Relaxed structures: Pm-3m TbHg(110) on F-43m AlP(110)

2 cells of TbHg(110) on 2 of AlP(110), with [1-1-1] along [1-1-2]; the film is strained by +4.6% and +4.6% in the plane and −3.8% along its normal. The learned potential PET-MAD placed the film on the substrate, for up to three pairs of terminations. DFT then relaxed up to 6 Å on each side of the interface, with the rest of the substrate held and the rest of the film rigid, and the same atoms of each slab alone.

The strained slab of Pm-3m TbHg(110) alone (10 Hg and 10 Tb atoms), relaxed in r2SCAN+rVV10:
20
Lattice="3.8633 5.4636 0 -3.8633 5.4636 0 0 0 24" pbc="T T F"
Tb 0.001 3.139 7.103
Hg -1.93 5.873 7.115
Hg 1.933 5.873 7.115
Tb 0.001 8.603 7.103
Tb 0.001 0.407 9.534
Hg -1.93 3.139 9.485
Hg 1.933 3.139 9.485
Tb 0.001 5.871 9.534
Tb 0.001 3.14 11.999
Hg -1.93 5.872 11.999
Hg 1.933 5.872 11.999
Tb 0.001 8.604 11.999
Tb 0.007 0.403 14.527
Hg -1.938 3.137 14.517
Hg 1.925 3.137 14.517
Tb 0.007 5.866 14.527
Tb -0.002 3.136 16.949
Tb -0.002 8.6 16.949
Hg -1.934 5.873 17.036
Hg 1.93 5.873 17.036
